Relaxed surfaces of Sc3HoSe (Cmcm)

Miller indices refer to the conventional cell with roughly a = 3.6 Å, b = 11.2 Å, c = 11.6 Å. A slab's termination, or an adsorbate's site, needn't be the most stable one. Unless it was free, the lattice is the bulk crystal's, which may come from another functional.

A (113) slab (10 Ho, 30 Sc and 10 Se atoms, net moment 2.9 μB), relaxed in r2SCAN with the first 17 atoms held:
50
Lattice="5.9338 0 0 -2.3156 15.3979 0 0 0 27.2789" pbc="T T F"
Sc 4.728 5.377 11.912
Se 4.551 0.66 12.801
Ho 0.49 8.344 12.816
Sc 0.295 2.874 12.962
Sc 3.227 10.309 13.233
Sc 0 11.824 13.195
Sc 2.707 13.339 13.157
Sc 2.021 5.376 13.428
Se 3.698 7.59 13.589
Ho -0.49 15.303 13.573
Sc 3.522 2.872 14.478
Ho -0.716 5.838 15.382
Se 1.029 13.552 15.367
Sc 5.022 0.368 15.528
Sc 1.501 10.833 15.723
Sc 2.021 7.803 15.798
Sc -1.206 9.318 15.76
Se 1.162 5.633 7.659
Sc 2.353 8.079 7.929
Sc -0.471 15.2 7.863
Sc 1.438 2.915 8.036
Ho 2.795 13.438 8.019
Sc 4.433 1.442 8.223
Se 0.098 12.57 8.34
Sc -1.315 10.243 8.37
Ho 4.271 5.009 8.571
Sc -0.035 7.717 9.629
Ho 1.7 10.81 10.146
Se -0.158 3.154 10.243
Sc 1.57 5.315 10.362
Sc 0.293 0.417 10.486
Sc -1.527 12.737 10.606
Sc 1.054 14.53 10.566
Sc 3.18 7.896 10.816
Ho 3.024 2.45 11.062
Se -1.027 10.076 11.059
Sc 0.772 2.873 16.035
Se 2.434 5.101 16.113
Ho -1.66 12.742 16.053
Sc 2.224 0.341 17.134
Ho 3.944 3.36 17.792
Sc 1.693 13.348 18.024
Se -0.011 11.131 18.081
Sc 3.663 6.93 18.211
Sc 0.842 5.362 18.341
Sc 0.401 8.424 18.302
Ho 3.134 10.301 18.417
Sc 5.423 0.618 18.577
Se 1.196 2.702 18.747
Sc -1.314 13.385 19.19

A (112) slab (8 Ho, 24 Sc and 8 Se atoms, net moment 9.5 μB), relaxed in r2SCAN with the first 16 atoms held:
40
Lattice="5.9338 0 0 2.4121 13.1455 0 0 0 27.3287" pbc="T T F"
Sc 5.022 0.226 11.829
Ho 1.826 2.234 11.854
Sc 3.522 5.32 12.162
Sc 4.728 11.893 12.162
Ho 5.217 8.406 12.47
Sc 2.021 10.415 12.494
Se 2.492 7.817 13.374
Sc 6.749 5.615 13.648
Sc 5.022 3.07 13.68
Se 3.345 0.867 13.954
Sc 6.229 11.415 14.834
Ho 0.62 0.278 14.859
Sc 2.316 3.364 15.167
Sc 3.522 9.937 15.167
Ho 4.011 6.45 15.475
Sc 6.749 8.458 15.5
Sc 1.373 6.98 7.844
Se 5.864 4.745 7.917
Sc 6.181 2.163 8.828
Ho 3.075 4.285 9.001
Sc 3.389 0.629 9.292
Sc 4.644 7.234 9.308
Sc 3.114 12.293 9.485
Ho 6.34 10.327 9.618
Se 3.633 9.725 10.342
Sc 6.254 4.994 10.629
Sc 1.907 7.529 10.685
Se 4.575 2.824 10.97
Se 1.262 5.861 16.359
Sc 3.931 1.156 16.644
Sc 5.517 3.69 16.7
Se 4.616 12.105 16.987
Ho 7.843 11.503 17.711
Sc 5.135 9.537 17.843
Sc 1.193 1.451 18.021
Sc 2.448 8.056 18.037
Ho 2.762 4.4 18.328
Sc 5.59 6.522 18.501
Se 5.907 3.939 19.412
Sc 4.465 1.704 19.485

A (112) slab (8 Ho, 24 Sc and 8 Se atoms, net moment 6.6 μB), relaxed in r2SCAN with the first 16 atoms held:
40
Lattice="5.9338 0 0 2.4121 13.1455 0 0 0 27.0866" pbc="T T F"
Sc 1.501 4.139 11.861
Ho 4.238 6.147 11.886
Sc 4.728 2.66 12.194
Sc 5.934 9.233 12.194
Sc 2.021 1.182 12.526
Ho 7.629 12.319 12.502
Se 4.904 11.73 13.406
Sc 1.501 6.982 13.712
Sc 3.227 9.527 13.68
Se 5.757 4.78 13.987
Sc 6.229 2.182 14.866
Ho 3.032 4.191 14.891
Sc 3.522 0.704 15.199
Sc 4.728 7.277 15.199
Ho 6.423 10.363 15.507
Sc 3.227 12.371 15.532
Sc 3.435 0.285 7.808
Sc 3.711 11.042 7.857
Se 2.394 8.648 7.962
Sc 2.693 6.047 8.846
Ho 5.482 8.145 8.995
Sc 5.746 4.626 9.31
Sc 7.02 11.061 9.394
Ho 0.432 1.025 9.455
Sc 3.105 3.008 9.5
Se 3.693 0.508 10.475
Sc 2.769 8.908 10.663
Sc 4.367 11.513 10.691
Se 7.002 6.73 10.988
Se 3.731 9.794 16.404
Sc 2.016 7.692 16.554
Sc 6.266 5.123 16.72
Se 4.631 2.913 17.129
Ho 1.883 2.13 17.63
Sc 5.095 0.273 17.875
Sc 3.282 5.41 18.051
Sc 4.882 11.911 18.093
Ho 5.256 8.197 18.378
Sc 2.079 10.369 18.539
Se 2.415 7.775 19.278
